Relaxed structures: P4/nmm CaHCl(001) on Pm-3m BaSnO3(100)

5 cells of CaHCl(001) on 4 of BaSnO3(100), with [2-10] along [010]; the film is strained by −3.1% and −3.1% in the plane and +5.3% along its normal. The learned potential PET-MAD placed the film on the substrate, for up to three pairs of terminations. DFT then relaxed up to 6 Å on each side of the interface, with the rest of the substrate held and the rest of the film rigid, and the same atoms of each slab alone.

The interface (20 Ba, 30 Ca, 30 Cl, 30 H, 60 O and 20 Sn atoms), relaxed in r2SCAN+rVV10:
190
Lattice="8.2465 0 0 0 8.2465 0 0 0 56" pbc="T T F"
O 2.059 2.06 7.573
O 6.182 2.06 7.573
O 2.059 6.183 7.573
O 6.182 6.183 7.573
Ba 0.001 4.122 7.697
Ba 4.125 4.122 7.697
Ba 0.001 8.245 7.697
Ba 4.125 8.245 7.697
O 0 2.06 9.633
Sn 2.061 2.059 9.612
O 4.123 2.06 9.633
Sn 6.184 2.059 9.612
O 2.062 4.122 9.634
O 6.185 4.122 9.634
O 0 6.183 9.633
Sn 2.061 6.183 9.612
O 4.123 6.183 9.633
Sn 6.184 6.183 9.612
O 2.062 8.245 9.634
O 6.185 8.245 9.634
O 2.061 2.062 11.683
O 6.184 2.062 11.683
Ba 4.121 4.12 11.712
Ba 8.244 4.12 11.712
O 2.061 6.185 11.683
O 6.184 6.185 11.683
Ba 4.121 8.244 11.712
Ba 8.244 8.244 11.712
O 2.062 0 13.746
O 6.185 0 13.746
O 0 2.062 13.746
Sn 2.062 2.062 13.746
O 4.123 2.062 13.746
Sn 6.185 2.062 13.746
O 2.062 4.123 13.746
O 6.185 4.123 13.746
O 0 6.185 13.746
Sn 2.062 6.185 13.746
O 4.123 6.185 13.746
Sn 6.185 6.185 13.746
Ba 0 0 15.808
Ba 4.123 0 15.808
O 2.062 2.062 15.808
O 6.185 2.062 15.808
Ba 0 4.123 15.808
Ba 4.123 4.123 15.808
O 2.062 6.185 15.808
O 6.185 6.185 15.808
O 2.062 0 17.869
O 6.185 0 17.869
O 0 2.062 17.869
Sn 2.062 2.062 17.869
O 4.123 2.062 17.869
Sn 6.185 2.062 17.869
O 2.062 4.123 17.869
O 6.185 4.123 17.869
O 0 6.185 17.869
Sn 2.062 6.185 17.869
O 4.123 6.185 17.869
Sn 6.185 6.185 17.869
Ba 0 0 19.931
Ba 4.123 0 19.931
O 2.062 2.062 19.931
O 6.185 2.062 19.931
Ba 0 4.123 19.931
Ba 4.123 4.123 19.931
O 2.062 6.185 19.931
O 6.185 6.185 19.931
O 2.064 -0.001 21.992
Sn 2.059 2.063 21.977
O 4.124 2.064 21.992
Sn 6.183 2.064 21.988
O 8.241 2.059 21.985
O 2.059 4.125 21.973
O 6.187 4.124 21.987
Sn 2.064 6.184 21.979
O 4.129 6.184 21.988
Sn 6.186 6.182 21.991
O 8.245 6.186 21.998
O 6.183 8.245 22.01
O 2.044 2.095 24.02
O 2.085 6.155 24.029
Ba 4.133 -0.001 24.084
O 6.179 2.098 24.058
Ba 4.128 4.126 24.092
Ba 8.241 4.124 24.092
O 6.185 6.147 24.072
Ba 8.237 8.244 24.083
O 2.063 0.003 25.96
Sn 2.045 2.062 26.025
Sn 2.078 6.188 26.037
O 6.191 0.001 26.078
O 8.236 2.028 26.071
O 4.099 2.062 26.051
Sn 6.167 2.059 26.084
O 2.056 4.123 26.073
O 0.025 6.185 26.077
O 4.131 6.224 26.119
Sn 6.202 6.185 26.104
O 6.179 4.119 26.229
Cl 5.299 1.56 29.046
Cl 6.823 6.471 29.017
Cl 0.327 3.191 29.113
Cl 3.562 4.828 29.11
Cl 1.938 8.127 29.114
Ca 7.726 0.723 30.235
Ca 6.063 4.011 30.216
Ca 4.4 7.301 30.231
Ca 2.771 2.376 30.279
Ca 1.116 5.643 30.265
H 3.606 0.715 31.574
H 1.119 1.533 31.595
H 6.889 2.363 31.579
H 4.429 3.183 31.583
H 1.941 4.012 31.61
H 7.7 4.844 31.574
H 5.243 5.663 31.574
H 2.763 6.486 31.593
H 0.273 7.303 31.568
H 6.065 8.131 31.559
Ca 5.246 1.536 32.921
Ca 0.287 3.187 32.92
Ca 3.595 4.837 32.921
Ca 6.883 6.485 32.923
Ca 1.941 8.133 32.918
Cl 7.714 0.712 34.04
Cl 2.766 2.361 34.04
Cl 6.064 4.011 34.04
Cl 1.117 5.66 34.04
Cl 4.415 7.309 34.04
Cl 5.24 1.535 36.244
Cl 0.292 3.184 36.244
Cl 3.591 4.834 36.244
Cl 6.89 6.483 36.244
Cl 1.942 8.132 36.244
Ca 7.713 0.711 37.371
Ca 2.765 2.36 37.371
Ca 6.064 4.009 37.371
Ca 1.116 5.659 37.371
Ca 4.415 7.308 37.371
H 3.591 0.71 38.727
H 1.115 1.537 38.727
H 6.89 2.36 38.727
H 4.413 3.186 38.727
H 1.942 4.009 38.727
H 7.712 4.835 38.727
H 5.24 5.658 38.727
H 2.764 6.485 38.727
H 0.292 7.307 38.727
H 6.063 8.134 38.727
Ca 5.239 1.538 40.08
Ca 0.291 3.187 40.08
Ca 3.59 4.837 40.08
Ca 6.888 6.486 40.08
Ca 1.94 8.135 40.08
Cl 7.714 0.712 41.208
Cl 2.766 2.361 41.208
Cl 6.064 4.011 41.208
Cl 1.117 5.66 41.208
Cl 4.415 7.309 41.208
Cl 5.24 1.535 43.413
Cl 0.292 3.184 43.413
Cl 3.591 4.834 43.413
Cl 6.89 6.483 43.413
Cl 1.942 8.132 43.413
Ca 7.708 0.712 44.539
Ca 2.76 2.361 44.539
Ca 6.059 4.011 44.539
Ca 1.111 5.66 44.539
Ca 4.41 7.309 44.539
H 3.586 0.711 45.89
H 1.115 1.538 45.889
H 6.885 2.36 45.89
H 4.414 3.187 45.889
H 1.937 4.01 45.89
H 7.713 4.837 45.889
H 5.235 5.659 45.89
H 2.764 6.486 45.889
H 0.287 7.308 45.89
H 6.063 8.135 45.889
Ca 5.241 1.54 47.225
Ca 0.293 3.189 47.225
Ca 3.592 4.838 47.225
Ca 6.89 6.487 47.225
Ca 1.942 8.137 47.225
Cl 7.716 0.716 48.427
Cl 2.768 2.365 48.427
Cl 6.067 4.014 48.427
Cl 1.119 5.663 48.427
Cl 4.417 7.313 48.427

The strained slab of P4/nmm CaHCl(001) alone (30 Ca, 30 Cl and 30 H atoms), relaxed in r2SCAN+rVV10:
90
Lattice="8.2465 0 0 0 8.2465 0 0 0 33.6" pbc="T T F"
Cl 5.238 1.538 7.099
Cl 0.29 3.189 7.1
Cl 3.589 4.837 7.1
Cl 6.887 6.485 7.101
Cl 1.939 8.135 7.102
Ca 7.712 0.715 8.299
Ca 2.764 2.364 8.301
Ca 6.061 4.013 8.3
Ca 1.115 5.662 8.301
Ca 4.412 7.312 8.3
H 3.587 0.711 9.637
H 1.113 1.537 9.637
H 6.885 2.36 9.638
H 4.412 3.186 9.638
H 1.938 4.01 9.638
H 7.71 4.836 9.638
H 5.237 5.66 9.638
H 2.762 6.484 9.638
H 0.289 7.309 9.638
H 6.062 8.132 9.637
Ca 5.238 1.536 10.985
Ca 0.29 3.186 10.986
Ca 3.589 4.835 10.986
Ca 6.888 6.484 10.982
Ca 1.939 8.133 10.986
Cl 7.713 0.709 12.113
Cl 2.765 2.359 12.113
Cl 6.064 4.008 12.113
Cl 1.116 5.657 12.113
Cl 4.414 7.306 12.113
Cl 5.24 1.532 14.317
Cl 0.292 3.181 14.317
Cl 3.59 4.831 14.317
Cl 6.889 6.48 14.317
Cl 1.941 8.129 14.317
Ca 7.712 0.708 15.444
Ca 2.764 2.357 15.444
Ca 6.063 4.006 15.444
Ca 1.115 5.655 15.444
Ca 4.414 7.305 15.444
H 3.59 0.707 16.8
H 1.114 1.534 16.8
H 6.889 2.357 16.8
H 4.412 3.183 16.8
H 1.941 4.006 16.8
H 7.711 4.832 16.8
H 5.239 5.655 16.8
H 2.763 6.482 16.8
H 0.291 7.304 16.8
H 6.062 8.131 16.8
Ca 5.238 1.535 18.153
Ca 0.29 3.184 18.153
Ca 3.589 4.833 18.153
Ca 6.887 6.483 18.153
Ca 1.94 8.132 18.153
Cl 7.713 0.709 19.282
Cl 2.765 2.359 19.282
Cl 6.064 4.008 19.282
Cl 1.116 5.657 19.282
Cl 4.414 7.306 19.282
Cl 5.24 1.532 21.486
Cl 0.292 3.181 21.486
Cl 3.59 4.831 21.486
Cl 6.889 6.48 21.486
Cl 1.941 8.129 21.486
Ca 7.707 0.709 22.613
Ca 2.76 2.358 22.613
Ca 6.058 4.008 22.613
Ca 1.11 5.657 22.613
Ca 4.409 7.306 22.613
H 3.585 0.708 23.963
H 1.114 1.535 23.962
H 6.884 2.357 23.963
H 4.413 3.184 23.962
H 1.936 4.007 23.963
H 7.712 4.834 23.962
H 5.234 5.656 23.963
H 2.764 6.483 23.962
H 0.287 7.305 23.963
H 6.062 8.132 23.962
Ca 5.24 1.537 25.298
Ca 0.292 3.186 25.298
Ca 3.591 4.835 25.298
Ca 6.889 6.484 25.298
Ca 1.941 8.134 25.298
Cl 7.715 0.713 26.501
Cl 2.767 2.362 26.501
Cl 6.066 4.011 26.501
Cl 1.118 5.66 26.501
Cl 4.416 7.31 26.501

The interface (20 Ba, 30 Ca, 30 Cl, 30 H, 60 O and 20 Sn atoms), relaxed in r2SCAN+rVV10:
190
Lattice="8.2465 0 0 0 8.2465 0 0 0 56" pbc="T T F"
Sn 2.06 2.06 7.5
O 4.122 2.059 7.482
Sn 6.183 2.06 7.5
O 8.245 2.059 7.482
O 2.064 4.122 7.482
O 6.187 4.122 7.482
Sn 2.06 6.184 7.5
O 4.122 6.182 7.482
Sn 6.183 6.184 7.5
O 8.245 6.182 7.482
O 2.064 8.245 7.482
O 6.187 8.245 7.482
O 2.062 2.061 9.527
O 6.185 2.061 9.527
Ba 4.122 4.12 9.473
Ba 8.245 4.12 9.473
O 2.062 6.184 9.527
O 6.185 6.184 9.527
Ba 4.122 8.243 9.473
Ba 8.245 8.243 9.473
O 0.001 2.061 11.583
Sn 2.062 2.06 11.588
O 4.124 2.061 11.583
Sn 6.186 2.06 11.588
O 2.064 4.122 11.583
O 6.187 4.122 11.583
O 0.001 6.184 11.583
Sn 2.062 6.183 11.588
O 4.124 6.184 11.583
Sn 6.186 6.183 11.588
O 2.064 8.245 11.583
O 6.187 8.245 11.583
Ba 0 0 13.643
Ba 4.123 0 13.643
O 2.062 2.062 13.643
O 6.185 2.062 13.643
Ba 0 4.123 13.643
Ba 4.123 4.123 13.643
O 2.062 6.185 13.643
O 6.185 6.185 13.643
O 2.062 0 15.705
O 6.185 0 15.705
O 0 2.062 15.705
Sn 2.062 2.062 15.705
O 4.123 2.062 15.705
Sn 6.185 2.062 15.705
O 2.062 4.123 15.705
O 6.185 4.123 15.705
O 0 6.185 15.705
Sn 2.062 6.185 15.705
O 4.123 6.185 15.705
Sn 6.185 6.185 15.705
Ba 0 0 17.766
Ba 4.123 0 17.766
O 2.062 2.062 17.766
O 6.185 2.062 17.766
Ba 0 4.123 17.766
Ba 4.123 4.123 17.766
O 2.062 6.185 17.766
O 6.185 6.185 17.766
O 2.062 0 19.828
O 6.185 0 19.828
O 0 2.062 19.828
Sn 2.062 2.062 19.828
O 4.123 2.062 19.828
Sn 6.185 2.062 19.828
O 2.062 4.123 19.828
O 6.185 4.123 19.828
O 0 6.185 19.828
Sn 2.062 6.185 19.828
O 4.123 6.185 19.828
Sn 6.185 6.185 19.828
Ba 0 0.001 21.862
Ba 4.123 0.001 21.866
O 2.061 2.07 21.888
O 6.179 2.063 21.889
Ba 0 4.124 21.866
Ba 4.123 4.124 21.866
O 2.069 6.183 21.888
O 6.183 6.179 21.889
O 2.062 0.006 23.921
O 4.119 2.064 23.946
O 8.241 2.074 23.928
O 2.072 4.13 23.948
O 6.175 4.119 23.948
O 0.005 6.174 23.924
O 4.129 6.186 23.947
O 6.184 8.243 23.927
Sn 2.057 2.067 23.965
Sn 6.181 2.058 23.966
Sn 2.067 6.191 23.964
Sn 6.189 6.182 23.966
Ba 0.001 0.002 25.839
Ba 4.123 0 25.872
Ba 4.123 4.118 25.868
Ba 8.242 4.129 25.873
O 6.174 2.042 26.008
O 2.04 2.069 26.003
O 2.07 6.214 26.001
O 6.212 6.177 26.006
Cl 3.313 1.837 29.133
Cl 6.574 3.513 29.128
Cl 1.626 5.09 29.14
Cl 4.887 6.782 29.131
Cl 8.229 0.18 29.157
Ca 5.746 1.018 30.3
Ca 0.814 2.659 30.313
Ca 7.39 5.948 30.303
Ca 2.457 7.595 30.313
Ca 4.099 4.306 30.367
H 7.401 1.834 31.647
H 0.799 6.775 31.649
H 6.571 7.606 31.645
H 4.102 0.183 31.659
H 1.631 1.004 31.651
H 4.935 2.654 31.669
H 2.45 3.473 31.673
H 8.222 4.304 31.66
H 5.753 5.138 31.667
H 3.269 5.957 31.671
Ca 8.223 0.181 32.986
Ca 3.278 1.826 33.001
Ca 6.58 3.48 33
Ca 1.621 5.13 33.001
Ca 4.927 6.785 33
Cl 5.75 1.006 34.122
Cl 0.802 2.656 34.122
Cl 4.101 4.305 34.122
Cl 7.4 5.954 34.122
Cl 2.452 7.604 34.122
Cl 8.225 0.18 36.327
Cl 3.277 1.829 36.327
Cl 6.576 3.479 36.327
Cl 1.628 5.128 36.327
Cl 4.926 6.777 36.327
Ca 5.75 1.005 37.454
Ca 0.802 2.654 37.454
Ca 4.101 4.304 37.454
Ca 7.399 5.953 37.454
Ca 2.451 7.602 37.454
H 4.099 0.182 38.809
H 1.628 1.004 38.809
H 7.398 1.831 38.809
H 4.926 2.654 38.809
H 2.45 3.481 38.809
H 8.225 4.303 38.809
H 5.748 5.13 38.809
H 3.277 5.952 38.809
H 0.801 6.779 38.809
H 6.576 7.602 38.809
Ca 8.223 0.183 40.163
Ca 3.276 1.832 40.163
Ca 6.574 3.482 40.163
Ca 1.626 5.131 40.163
Ca 4.925 6.78 40.163
Cl 5.75 1.006 41.291
Cl 0.802 2.656 41.291
Cl 4.101 4.305 41.291
Cl 7.4 5.954 41.291
Cl 2.452 7.604 41.291
Cl 8.225 0.18 43.496
Cl 3.277 1.829 43.496
Cl 6.576 3.479 43.496
Cl 1.628 5.128 43.496
Cl 4.926 6.777 43.496
Ca 5.745 1.006 44.622
Ca 0.797 2.656 44.622
Ca 4.096 4.305 44.622
Ca 7.394 5.954 44.622
Ca 2.446 7.604 44.622
H 4.1 0.183 45.972
H 1.623 1.005 45.973
H 7.398 1.832 45.972
H 4.921 2.655 45.973
H 2.45 3.482 45.972
H 8.22 4.304 45.973
H 5.749 5.131 45.972
H 3.272 5.953 45.973
H 0.801 6.78 45.972
H 6.571 7.603 45.973
Ca 8.225 0.185 47.308
Ca 3.277 1.834 47.308
Ca 6.576 3.483 47.308
Ca 1.628 5.133 47.308
Ca 4.927 6.782 47.308
Cl 5.753 1.01 48.51
Cl 0.805 2.659 48.51
Cl 4.103 4.309 48.51
Cl 7.402 5.958 48.51
Cl 2.454 7.607 48.51
